Relaxed structures from a DFT study of a Si dangling bond (backed by three Si) near the interface of HfO2/SiO2 on Si(001)

They can include metastable forms and reference structures, such as a clean host or a free molecule. Learned potentials proposed many of the starting structures, and made any amorphous part.

A periodic cell (H3Hf33O130Si122, charge -1), relaxed in r2SCAN:
288
Lattice="10.8885 0 0 0 10.8885 0 1.0762 -0.3654 37.9438" pbc="T T T"
O 2.86 2.726 0.118
O 8.317 8.118 0.177
Si 9.237 3.645 0.301
Si 4.037 3.851 0.289
Si 9.454 9.28 0.267
Si 1.584 1.747 0.424
Si 2.003 7.057 0.38
Si 4.106 9.391 0.418
Si 7.222 6.956 0.505
Si 7.588 1.888 0.553
Si 0.236 8.149 1.538
Si 2.826 0.06 1.609
Si 5.694 2.785 1.633
Si 8.479 0.048 1.69
Si 8.354 5.31 1.713
Si 3.021 5.46 1.714
Si 5.64 8.193 1.734
Si 10.909 2.822 1.752
Si 4.278 1.392 2.955
Si 1.525 4.139 3.023
Si 9.761 6.77 2.957
Si 1.528 9.535 2.99
Si 7.039 9.587 3.022
Si 9.802 1.321 3.143
Si 6.939 4.128 3.118
Si 4.338 6.808 3.117
Si 2.911 2.741 4.343
Si 8.397 8.161 4.336
Si 5.63 0.035 4.364
Si 8.35 2.715 4.392
Si 0.207 5.489 4.409
Si 2.907 8.192 4.373
Si 0.245 -0.043 4.466
Si 5.641 5.465 4.511
Si 9.725 4.092 5.747
Si 4.284 9.549 5.745
Si 1.599 1.374 5.766
Si 6.987 1.376 5.753
Si 4.237 4.084 5.775
Si 1.558 6.843 5.761
Si 7.05 6.839 5.782
Si 9.728 9.497 5.767
Si 2.945 0.023 7.141
Si 8.356 -0.001 7.089
Si 0.205 2.731 7.111
Si 5.63 2.733 7.112
Si 2.901 5.472 7.116
Si 8.387 5.451 7.141
Si 5.658 8.194 7.12
Si 11.085 8.16 7.142
Si 4.31 1.384 8.506
Si 9.709 1.363 8.458
Si 1.552 4.117 8.477
Si 6.991 4.085 8.479
Si 4.286 6.811 8.475
Si 9.737 6.808 8.52
Si 1.563 9.53 8.481
Si 7.022 9.552 8.488
Si 11.05 -0.018 9.816
Si 8.339 2.708 9.838
Si 2.948 2.787 9.823
Si 5.641 5.448 9.848
Si 2.942 8.181 9.844
Si 5.687 0.028 9.857
Si 11.089 5.444 9.874
Si 8.361 8.18 9.865
Si 1.555 1.382 11.065
Si 9.675 4.085 11.188
Si 1.577 6.822 11.21
Si 6.982 6.818 11.214
Si 4.345 9.539 11.189
Si 7.02 1.361 11.279
Si 4.31 4.108 11.263
Si 9.7 9.539 11.258
Si 2.958 0.088 12.399
Si 11.054 2.658 12.428
Si 2.957 5.517 12.601
Si 8.331 5.463 12.572
Si 5.672 8.184 12.627
Si 11.103 8.177 12.575
Si 8.323 -0.036 12.692
Si 5.67 2.732 12.653
Si 1.522 4.042 13.712
Si 1.66 9.61 13.75
Si 4.271 1.315 13.93
Si 9.779 1.327 13.928
Si 9.725 6.817 13.932
Si 7.005 4.123 14.031
Si 4.246 6.92 14.048
Si 6.995 9.484 14.154
Si 2.617 2.519 15.069
Si 10.929 5.183 15.073
Si 0.551 0.189 15.169
Si 8.721 2.97 15.191
Si 3.272 8.776 15.225
Si 5.087 10.403 15.241
Si 5.844 5.769 15.314
Si 8.234 7.849 15.463
O 1.562 1.394 15.625
O 9.837 4.086 15.691
O 7.053 6.768 15.78
H 0.829 5.81 16.159
O 3.049 3.335 16.413
O 8.173 2.194 16.527
H 5.359 -0.054 16.643
O 11.192 10.256 16.577
O 5.105 5.415 16.729
O 2.486 8.661 16.7
O 8.904 8.104 16.956
Si 1.278 9.37 17.544
O 6.469 3.559 17.907
Si 7.854 2.727 18.019
Si 2.584 3.389 17.96
O 10.023 5.924 18.002
O 1.061 3.986 18.09
Si 5.305 4.659 18.131
Si 9.779 7.516 18.198
O 11.219 8.254 18.237
O 9.217 3.481 18.517
O 2.672 1.907 18.579
O 3.819 4.218 18.645
Si 10.494 4.506 18.655
O 1.955 10.269 18.712
O 7.443 1.515 18.984
O 5.937 5.585 19.305
Si 2.062 0.772 19.536
O 9 7.757 19.634
O 11.45 1.294 19.906
O 6.661 10.088 20
O 10.72 4.758 20.228
Si 7.527 0.562 20.271
O 9.123 0.273 20.456
Si 6.383 5.203 20.817
O 2.927 0.599 20.887
Si 10.386 1.05 21.071
O 7.827 4.545 21.09
Si 9.195 8.007 21.229
Hf 5.995 8.816 21.331
O 5.281 4.171 21.451
O 6.382 6.677 21.519
O 10.367 8.967 21.595
O 7.071 1.228 21.663
O 3.249 5.774 21.675
Hf 9.717 4.482 21.839
O 10.028 2.435 21.914
O 4.141 8.247 21.882
O 9.318 6.596 22.083
O 7.857 8.588 22.064
O 2.849 3.158 22.182
Si 3.885 4.382 22.207
O 1.544 7.709 22.165
O 11.037 0.295 22.352
Si 3.01 7.202 22.381
O 5.386 10.295 22.591
Hf 3.146 1.05 22.802
Hf 0.687 9.248 23.138
O 11.29 4.829 23.157
Hf 7.583 6.655 23.343
O 2.579 9.969 23.299
Hf 6.575 0.866 23.552
O 4.9 1.975 23.597
O 1.586 1.827 23.745
O 6.469 5.028 23.827
O 3.836 4.62 23.863
Hf 10.432 1.554 23.977
O 8.406 1.998 24.018
O 8.858 4.882 23.96
O 5.878 7.637 24.044
O 3.346 7.228 24.055
Hf 4.433 9.214 24.143
Hf 1.842 3.842 24.189
O 11.459 7.842 24.672
O 10.631 10.614 24.746
Hf 10.427 6.046 24.75
O 8.729 7.468 24.799
O 6.219 10.164 24.905
Hf 7.499 3.624 25.024
Hf 5.04 5.941 24.995
O 3.714 0.349 25.065
O 10.998 3.088 25.272
O 1.379 5.495 25.478
O 6.579 1.688 25.558
Hf 4.54 2.212 25.738
O 2.715 3.023 25.91
O 5.584 4.026 25.933
Hf 2.155 7.331 26.025
O 3.714 8.787 26.043
O 6.699 6.285 26.331
O 3.758 6.038 26.515
O 8.598 9.785 26.536
O 9.788 6.009 26.622
Hf 6.812 -0.23 26.775
Hf 8.297 7.601 26.799
Hf 10.517 10.434 26.807
O 1.453 0.788 26.853
O 7.994 3.773 26.914
O 1.278 9.133 26.879
Hf 3.015 10.486 26.922
O 9.92 1.466 27.043
Hf 0.936 2.726 27.178
O 4.692 0.896 27.359
O 6.489 8.83 27.566
Hf 6.511 4.929 27.906
O 9.97 7.96 28.031
O 1.951 6.922 28.081
O 7.265 1.15 28.201
O 10.387 3.929 28.212
O 2.241 3.804 28.326
Hf 8.875 2.508 28.397
O 4.908 3.68 28.455
Hf 3.379 5.482 28.507
O 8.019 6.192 28.559
Hf 9.951 5.865 28.774
O 5.225 6.401 28.855
O 2.767 9.743 28.88
O 10.617 10.348 28.883
Hf 0.831 8.525 28.993
Hf 5.599 1.896 29.226
O 0.92 1.881 29.347
O 7.303 3.49 29.415
Hf 5.76 8.344 29.402
O 5.413 10.508 29.671
O 3.723 1.526 29.893
O 11.072 6.944 30.116
Hf 2.347 2.984 30.216
O 9.281 1.894 30.28
O 2.903 5.121 30.386
O 7.376 8.221 30.375
Hf 3.608 10.385 30.536
Hf 10.895 0.502 30.602
O 9.539 4.679 30.753
O 4.396 8.489 30.889
O 0.905 9.372 30.895
O 5.843 2.525 31.242
Hf 7.931 3.263 31.422
O 1.938 0.872 31.6
O 1.048 3.699 31.663
Si 7.706 8.41 31.948
Si 10.569 4.512 31.985
O 3.495 3.391 32.075
O 7.059 4.942 32.079
O 9.166 7.839 32.196
Hf 11.159 7.879 32.163
O 9.873 0.104 32.283
O 2.39 7.224 32.258
O 7.463 9.956 32.324
Si 4.825 2.61 32.523
Hf 2.509 5.196 32.479
O 7.793 1.705 32.611
O 11.235 5.828 32.629
O 3.194 9.848 32.694
O 6.488 7.599 32.755
Si 8.401 0.255 32.94
O 4.252 1.117 32.86
O 4.711 5.956 32.946
Si 2.734 0.488 32.997
Hf 4.045 7.965 32.973
O 9.747 3.606 33.081
Si 6.363 5.947 33.104
O 5.434 3.317 33.854
O 11.174 8.741 33.935
O 1.909 0.789 34.308
O 2.432 5.218 34.428
O 7.167 5.853 34.513
O 8.247 0.082 34.557
Si 9.966 3.451 34.776
O 3.398 7.633 34.815
O 11.496 2.882 35.061
O 8.724 2.538 35.209
O 9.235 7.488 35.231
O 3.467 2.552 35.309
O 9.622 4.945 35.266
Si 5.096 2.798 35.39
Si 10.731 8.156 35.373
O 6.17 1.56 35.52
Si 1.94 1.958 35.456
Si 8.467 6.079 35.485
Si 2.424 6.469 35.455
Si 7.791 1.257 35.581
O 11.803 6.994 35.712
O 5.429 3.811 36.619
O 10.796 9.235 36.606
O 1.892 1.224 36.892
O 2.857 5.907 36.909
O 7.84 6.02 36.975
O 8.154 0.822 37.073
H 5.826 9.596 37.146
O 4.098 7.892 37.878

A periodic cell (H3Hf33O130Si122, net moment 1 μB), relaxed in r2SCAN:
288
Lattice="10.8885 0 0 0 10.8885 0 1.0762 -0.3654 37.9438" pbc="T T T"
O 2.867 2.728 0.132
O 8.317 8.123 0.182
Si 9.466 9.273 0.249
Si 4.039 3.86 0.277
Si 1.613 1.722 0.414
Si 2.011 7.054 0.364
Si 4.11 9.392 0.406
Si 7.19 6.992 0.487
Si 7.496 1.779 0.561
Si 9.151 3.548 0.584
Si 0.25 8.154 1.526
Si 2.839 0.05 1.612
Si 5.674 2.784 1.641
Si 8.49 0.017 1.704
Si 8.323 5.389 1.747
Si 3.035 5.47 1.708
Si 5.634 8.209 1.743
Si 0.104 2.785 1.806
Si 4.277 1.383 2.97
Si 1.56 4.166 3.049
Si 9.79 6.796 2.973
Si 1.535 9.533 2.99
Si 7.04 9.58 3.042
Si 6.946 4.107 3.127
Si 4.346 6.81 3.12
Si 9.79 1.313 3.163
Si 5.636 0.036 4.379
Si 2.926 2.744 4.361
Si 8.358 2.714 4.419
Si 0.216 5.495 4.424
Si 2.916 8.193 4.379
Si 8.408 8.166 4.354
Si 0.26 -0.041 4.473
Si 5.656 5.471 4.513
Si 1.607 1.378 5.776
Si 6.99 1.375 5.77
Si 4.256 4.088 5.784
Si 9.736 4.098 5.762
Si 7.062 6.84 5.793
Si 1.569 6.85 5.772
Si 4.289 9.549 5.755
Si 9.738 9.506 5.778
Si 8.365 0.002 7.102
Si 0.216 2.734 7.122
Si 5.639 2.738 7.126
Si 2.914 5.477 7.123
Si 5.665 8.195 7.128
Si 2.953 0.025 7.15
Si 8.396 5.454 7.154
Si 0.207 8.168 7.152
Si 4.317 1.387 8.515
Si 9.719 1.366 8.469
Si 1.565 4.121 8.483
Si 7 4.089 8.491
Si 4.296 6.815 8.485
Si 9.746 6.815 8.529
Si 1.571 9.535 8.492
Si 7.03 9.553 8.496
Si 11.058 -0.015 9.826
Si 8.348 2.712 9.846
Si 2.957 2.79 9.832
Si 5.695 0.031 9.863
Si 11.1 5.449 9.878
Si 5.649 5.452 9.858
Si 2.951 8.186 9.852
Si 8.369 8.183 9.874
Si 1.563 1.386 11.072
Si 9.684 4.09 11.192
Si 1.585 6.826 11.216
Si 6.99 6.822 11.223
Si 4.354 9.543 11.196
Si 7.027 1.365 11.285
Si 4.318 4.111 11.271
Si 9.707 9.542 11.266
Si 2.967 0.092 12.404
Si 11.061 2.662 12.432
Si 2.964 5.52 12.606
Si 8.34 5.466 12.578
Si 5.679 8.188 12.633
Si 11.11 8.179 12.581
Si 8.329 -0.033 12.697
Si 5.677 2.734 12.659
Si 1.528 4.046 13.714
Si 1.668 9.613 13.751
Si 4.279 1.318 13.936
Si 9.785 1.331 13.93
Si 9.733 6.82 13.938
Si 7.012 4.125 14.035
Si 4.252 6.925 14.051
Si 7.001 9.488 14.16
Si 2.621 2.523 15.072
Si 10.938 5.187 15.08
Si 0.556 0.19 15.171
Si 8.728 2.972 15.196
Si 3.276 8.779 15.229
Si 5.093 10.406 15.248
Si 5.847 5.771 15.318
Si 8.239 7.852 15.467
O 1.567 1.395 15.619
O 9.844 4.088 15.687
O 7.058 6.769 15.773
H 0.841 5.813 16.162
O 3.049 3.342 16.411
O 8.178 2.192 16.524
H 5.368 -0.048 16.648
O 11.194 10.253 16.571
O 5.103 5.421 16.726
O 2.486 8.658 16.696
O 8.906 8.108 16.956
Si 1.279 9.368 17.544
O 6.47 3.563 17.887
Si 7.852 2.728 18.016
Si 2.583 3.393 17.96
O 10.023 5.923 17.991
O 1.06 3.988 18.085
Si 5.306 4.659 18.128
Si 9.78 7.514 18.2
O 11.219 8.253 18.235
O 9.216 3.483 18.512
O 2.673 1.907 18.569
O 3.82 4.22 18.642
Si 10.493 4.507 18.652
O 1.958 10.27 18.704
O 7.434 1.52 18.981
O 5.94 5.582 19.3
Si 2.062 0.774 19.53
O 8.998 7.751 19.632
O 11.45 1.297 19.896
O 6.659 10.086 19.99
O 10.716 4.763 20.223
Si 7.525 0.561 20.264
O 9.123 0.275 20.442
Si 6.379 5.2 20.815
O 2.928 0.6 20.879
Si 10.384 1.05 21.06
O 7.823 4.544 21.089
Si 9.19 8.005 21.227
Hf 5.991 8.815 21.321
O 5.276 4.168 21.446
O 6.374 6.674 21.516
O 10.36 8.968 21.589
O 7.072 1.224 21.657
O 3.246 5.772 21.67
Hf 9.712 4.481 21.833
O 10.024 2.434 21.905
O 4.139 8.246 21.888
O 9.315 6.596 22.084
O 7.85 8.585 22.058
O 2.841 3.157 22.176
Si 3.88 4.379 22.201
O 1.54 7.709 22.157
O 11.036 0.295 22.341
Si 3.005 7.199 22.376
O 5.384 10.292 22.583
Hf 3.139 1.049 22.793
Hf 0.683 9.247 23.129
O 11.284 4.829 23.153
Hf 7.574 6.651 23.338
O 2.575 9.97 23.292
Hf 6.57 0.864 23.543
O 4.893 1.972 23.59
O 1.581 1.827 23.741
O 6.462 5.024 23.828
O 3.831 4.615 23.858
Hf 10.426 1.554 23.963
O 8.4 1.997 24.014
O 8.851 4.879 23.956
O 5.872 7.63 24.045
O 3.337 7.222 24.052
Hf 4.428 9.208 24.132
Hf 1.837 3.842 24.181
Hf 10.419 6.045 24.742
O 11.451 7.841 24.665
O 10.625 10.616 24.738
O 8.719 7.464 24.796
O 6.211 10.16 24.898
Hf 7.494 3.621 25.02
Hf 5.031 5.938 24.991
O 3.707 0.349 25.062
O 10.989 3.087 25.265
O 1.369 5.493 25.475
O 6.571 1.685 25.553
Hf 4.532 2.212 25.727
O 2.706 3.023 25.906
O 5.577 4.024 25.936
Hf 2.146 7.33 26.015
O 3.706 8.785 26.035
O 6.688 6.286 26.334
O 3.749 6.036 26.513
O 8.593 9.78 26.529
O 9.779 6.006 26.618
Hf 6.809 -0.233 26.762
Hf 8.287 7.598 26.792
Hf 10.512 10.433 26.793
O 1.445 0.788 26.857
O 7.984 3.769 26.913
O 1.27 9.132 26.873
Hf 3.01 10.486 26.909
O 9.912 1.464 27.038
Hf 0.927 2.727 27.165
O 4.679 0.902 27.357
O 6.482 8.831 27.566
Hf 6.498 4.928 27.901
O 9.962 7.953 28.027
O 1.933 6.914 28.074
O 7.252 1.144 28.197
O 10.375 3.925 28.216
O 2.228 3.8 28.325
Hf 8.863 2.504 28.384
O 4.893 3.683 28.463
Hf 3.367 5.481 28.497
O 8.013 6.181 28.561
Hf 9.945 5.865 28.758
O 5.209 6.404 28.856
O 2.765 9.729 28.87
O 10.608 10.343 28.877
Hf 0.824 8.522 28.98
Hf 5.582 1.886 29.212
O 0.906 1.882 29.353
O 7.288 3.482 29.41
Hf 5.746 8.346 29.396
O 5.391 10.504 29.669
O 3.709 1.523 29.899
O 11.057 6.947 30.118
Hf 2.337 2.985 30.21
O 9.261 1.885 30.276
O 2.88 5.127 30.382
O 7.361 8.217 30.373
Hf 3.583 10.379 30.529
Hf 10.884 0.5 30.587
O 9.53 4.66 30.781
O 4.392 8.494 30.903
O 0.917 9.373 30.886
O 5.843 2.498 31.245
Hf 7.915 3.258 31.397
O 1.928 0.872 31.603
O 1.05 3.695 31.682
Si 7.699 8.42 31.941
Si 10.572 4.509 32.001
O 3.503 3.4 32.064
O 7.049 4.937 32.072
Hf 11.154 7.88 32.141
O 9.162 7.861 32.197
O 9.873 0.1 32.281
O 2.387 7.227 32.262
O 7.451 9.97 32.309
Si 4.82 2.606 32.516
Hf 2.512 5.2 32.465
O 7.813 1.727 32.64
O 11.231 5.833 32.635
O 3.181 9.854 32.714
O 6.495 7.604 32.766
Si 8.4 0.26 32.926
O 4.236 1.129 32.888
Si 2.719 0.494 32.998
O 4.713 5.962 32.95
Hf 4.041 7.972 32.968
O 9.774 3.614 33.13
Si 6.364 5.95 33.094
O 5.427 3.318 33.852
O 11.184 8.728 33.931
O 1.882 0.823 34.303
O 2.427 5.202 34.426
O 8.247 0.07 34.547
O 7.183 5.831 34.501
Si 9.97 3.449 34.791
O 3.398 7.626 34.822
O 11.486 2.902 35.184
O 9.245 7.467 35.236
O 3.471 2.547 35.339
O 8.767 2.509 35.281
Si 5.099 2.8 35.38
O 9.614 4.912 35.368
Si 2.427 6.457 35.443
Si 10.741 8.141 35.359
O 6.178 1.567 35.525
Si 1.943 1.961 35.47
Si 8.462 6.07 35.489
Si 7.791 1.238 35.567
O 11.807 6.982 35.729
O 5.435 3.812 36.616
O 10.797 9.229 36.596
O 1.891 1.216 36.908
O 2.859 5.892 36.906
O 7.806 6.043 36.974
O 8.128 0.76 37.064
H 5.836 9.6 37.141
O 4.107 7.89 37.87

A periodic cell (H3Hf33O130Si122, charge +1), relaxed in r2SCAN:
288
Lattice="10.8885 0 0 0 10.8885 0 1.0762 -0.3654 37.9438" pbc="T T T"
O 2.83 2.751 0.172
O 8.316 8.142 0.185
Si 9.478 9.28 0.227
Si 4.021 3.869 0.267
Si 2.018 7.059 0.344
Si 1.595 1.721 0.413
Si 4.098 9.418 0.388
Si 7.152 7.048 0.454
Si 7.426 1.709 0.569
Si 9.047 3.517 0.828
Si 0.262 8.162 1.513
Si 2.832 0.059 1.618
Si 5.638 2.758 1.626
Si 8.506 0.003 1.714
Si 3.046 5.484 1.698
Si 8.328 5.494 1.734
Si 5.623 8.243 1.739
Si 0.106 2.787 1.859
Si 4.281 1.361 2.983
Si 9.832 6.813 2.986
Si 1.568 9.506 2.987
Si 7.059 9.568 3.048
Si 7.018 4.032 3.071
Si 1.596 4.173 3.057
Si 4.383 6.794 3.103
Si 9.81 1.265 3.195
Si 5.658 0.022 4.385
Si 2.949 2.736 4.365
Si 8.398 2.677 4.445
Si 0.242 5.487 4.431
Si 2.956 8.168 4.378
Si 8.433 8.165 4.365
Si 5.725 5.456 4.476
Si 0.306 10.815 4.482
Si 1.634 1.369 5.781
Si 7.005 1.357 5.783
Si 4.311 4.076 5.759
Si 9.763 4.089 5.768
Si 1.6 6.842 5.773
Si 7.097 6.822 5.788
Si 4.312 9.534 5.756
Si 9.766 9.495 5.788
Si 8.393 -0.008 7.11
Si 0.242 2.72 7.126
Si 5.663 2.727 7.133
Si 2.96 5.47 7.109
Si 5.687 8.177 7.126
Si 2.978 0.013 7.152
Si 8.424 5.442 7.161
Si 0.234 8.156 7.158
Si 4.343 1.371 8.517
Si 9.747 1.354 8.475
Si 1.608 4.106 8.471
Si 7.027 4.077 8.494
Si 4.326 6.8 8.488
Si 9.776 6.8 8.533
Si 1.599 9.524 8.495
Si 7.061 9.531 8.492
Si 11.085 -0.028 9.831
Si 8.375 2.699 9.85
Si 2.985 2.774 9.834
Si 5.723 0.013 9.859
Si 5.678 5.438 9.864
Si 11.138 5.434 9.872
Si 2.978 8.174 9.854
Si 8.398 8.167 9.877
Si 1.59 1.374 11.074
Si 9.716 4.079 11.188
Si 1.614 6.812 11.215
Si 7.017 6.81 11.225
Si 4.383 9.529 11.195
Si 7.054 1.348 11.283
Si 4.345 4.096 11.273
Si 9.733 9.528 11.268
Si 2.996 0.081 12.406
Si 11.086 2.649 12.434
Si 2.992 5.507 12.607
Si 8.371 5.454 12.578
Si 5.705 8.176 12.635
Si 11.137 8.162 12.581
Si 8.354 -0.048 12.699
Si 5.705 2.718 12.66
Si 1.552 4.036 13.712
Si 1.696 9.598 13.745
Si 4.306 1.306 13.94
Si 9.809 1.317 13.928
Si 9.759 6.809 13.94
Si 7.04 4.113 14.029
Si 4.276 6.914 14.051
Si 7.024 9.475 14.162
Si 2.643 2.512 15.074
Si 10.965 5.175 15.085
Si 0.579 0.172 15.167
Si 8.751 2.958 15.197
Si 3.298 8.766 15.233
Si 5.87 5.756 15.318
Si 5.118 10.394 15.253
Si 8.264 7.84 15.47
O 1.591 1.377 15.605
O 9.871 4.072 15.677
O 7.083 6.754 15.761
H 0.871 5.802 16.163
O 3.058 3.335 16.408
O 8.19 2.179 16.515
O 11.214 10.23 16.558
H 5.398 -0.06 16.651
O 5.121 5.405 16.718
O 2.502 8.64 16.69
O 8.927 8.1 16.952
Si 1.296 9.351 17.545
O 6.472 3.539 17.874
Si 7.859 2.713 18.012
Si 2.59 3.384 17.961
O 10.035 5.911 17.976
O 1.066 3.978 18.075
Si 5.317 4.643 18.125
Si 9.796 7.5 18.201
O 11.236 8.238 18.23
O 9.221 3.475 18.497
O 2.68 1.897 18.561
O 3.827 4.214 18.634
Si 10.499 4.497 18.648
O 1.976 10.261 18.692
O 7.447 1.498 18.965
O 5.956 5.564 19.291
Si 2.07 0.764 19.525
O 9.009 7.736 19.626
O 0.565 1.28 19.881
O 6.665 10.072 19.98
O 10.719 4.754 20.217
Si 7.531 0.545 20.256
O 9.128 0.26 20.436
Si 6.383 5.186 20.812
O 2.934 0.589 20.872
Si 10.391 1.037 21.051
O 7.827 4.53 21.085
Si 9.195 7.993 21.224
Hf 5.993 8.803 21.312
O 5.278 4.155 21.437
O 6.376 6.661 21.509
O 7.074 1.214 21.645
O 10.363 8.96 21.581
O 3.249 5.759 21.664
Hf 9.715 4.469 21.83
O 10.03 2.422 21.893
O 4.142 8.234 21.884
O 7.853 8.572 22.049
O 9.319 6.584 22.079
O 1.544 7.698 22.148
O 2.841 3.147 22.168
Si 3.883 4.366 22.195
O 11.048 0.287 22.331
Si 3.007 7.186 22.37
O 5.39 10.28 22.573
Hf 3.138 1.04 22.788
O 11.286 4.82 23.146
Hf 0.688 9.237 23.12
Hf 7.575 6.639 23.331
O 2.579 9.959 23.285
Hf 6.571 0.855 23.532
O 4.894 1.962 23.578
O 1.583 1.82 23.739
O 6.463 5.012 23.825
O 3.835 4.6 23.854
O 8.853 4.868 23.948
Hf 10.428 1.546 23.951
O 8.401 1.988 24.003
O 3.338 7.208 24.046
O 5.873 7.618 24.039
Hf 4.431 9.196 24.121
Hf 1.838 3.834 24.175
Hf 10.421 6.036 24.732
O 11.452 7.832 24.657
O 10.626 10.608 24.729
O 8.719 7.453 24.789
O 6.209 10.153 24.889
Hf 7.496 3.61 25.014
Hf 5.031 5.929 24.986
O 3.704 0.344 25.054
O 10.986 3.079 25.259
O 6.571 1.677 25.543
O 1.369 5.484 25.469
Hf 4.531 2.208 25.713
O 2.705 3.017 25.903
O 5.578 4.017 25.938
Hf 2.146 7.322 26.005
O 3.705 8.778 26.024
O 6.685 6.282 26.333
O 3.748 6.028 26.509
O 8.593 9.77 26.518
O 9.777 5.995 26.61
Hf 6.813 -0.24 26.749
Hf 8.285 7.59 26.782
Hf 10.512 10.425 26.78
O 1.442 0.782 26.855
O 7.981 3.762 26.91
O 1.269 9.125 26.862
Hf 3.011 10.482 26.894
O 9.909 1.456 27.03
Hf 0.924 2.721 27.154
O 4.672 0.905 27.351
O 6.482 8.828 27.561
Hf 6.493 4.922 27.896
O 9.963 7.944 28.015
O 1.924 6.903 28.065
O 7.245 1.134 28.19
O 10.37 3.915 28.216
O 2.221 3.795 28.322
Hf 8.856 2.494 28.37
O 4.885 3.682 28.47
Hf 3.365 5.474 28.489
O 8.015 6.167 28.559
Hf 9.947 5.861 28.74
O 5.204 6.403 28.854
O 2.768 9.714 28.855
O 10.607 10.333 28.868
Hf 0.827 8.515 28.965
Hf 5.572 1.874 29.2
O 0.902 1.876 29.355
O 7.28 3.47 29.404
Hf 5.741 8.346 29.387
O 5.376 10.499 29.663
O 3.701 1.515 29.901
O 11.049 6.946 30.115
Hf 2.334 2.981 30.204
O 9.25 1.869 30.268
O 2.869 5.128 30.378
O 7.357 8.219 30.367
Hf 3.565 10.37 30.519
Hf 10.879 0.494 30.571
O 9.528 4.634 30.807
O 4.392 8.494 30.909
O 0.936 9.369 30.873
O 5.847 2.469 31.246
Hf 7.91 3.249 31.376
O 1.924 0.868 31.604
O 1.057 3.688 31.694
Si 7.699 8.426 31.931
Si 10.578 4.499 32.017
O 3.515 3.403 32.055
O 7.042 4.925 32.065
Hf 11.155 7.874 32.116
O 9.163 7.873 32.196
O 9.879 0.089 32.275
O 2.39 7.225 32.261
O 7.447 9.977 32.304
Si 4.821 2.596 32.51
Hf 2.518 5.199 32.451
O 11.236 5.833 32.635
O 7.835 1.74 32.657
O 3.175 9.852 32.727
O 6.502 7.603 32.763
Si 8.408 0.26 32.913
O 4.225 1.133 32.914
Si 2.711 0.493 32.998
O 4.716 5.961 32.952
Hf 4.043 7.975 32.957
Si 6.367 5.949 33.08
O 9.807 3.617 33.175
O 5.429 3.305 33.853
O 11.2 8.717 33.922
O 1.867 0.837 34.303
O 2.427 5.188 34.425
O 8.261 0.064 34.54
O 7.199 5.821 34.487
Si 9.982 3.453 34.819
O 3.404 7.62 34.825
O 9.258 7.461 35.241
O 8.794 2.499 35.331
O 11.489 2.911 35.263
Si 10.758 8.132 35.342
O 3.482 2.525 35.373
Si 5.107 2.787 35.372
O 9.61 4.902 35.43
Si 2.435 6.449 35.429
O 6.198 1.566 35.545
Si 1.946 1.956 35.477
Si 8.463 6.071 35.479
Si 7.808 1.227 35.556
O 11.818 6.977 35.743
O 5.431 3.801 36.618
O 10.809 9.229 36.584
O 1.881 1.202 36.92
O 2.87 5.884 36.902
O 7.778 6.072 36.962
O 8.152 0.716 37.053
H 5.834 9.624 37.129
O 4.114 7.898 37.864
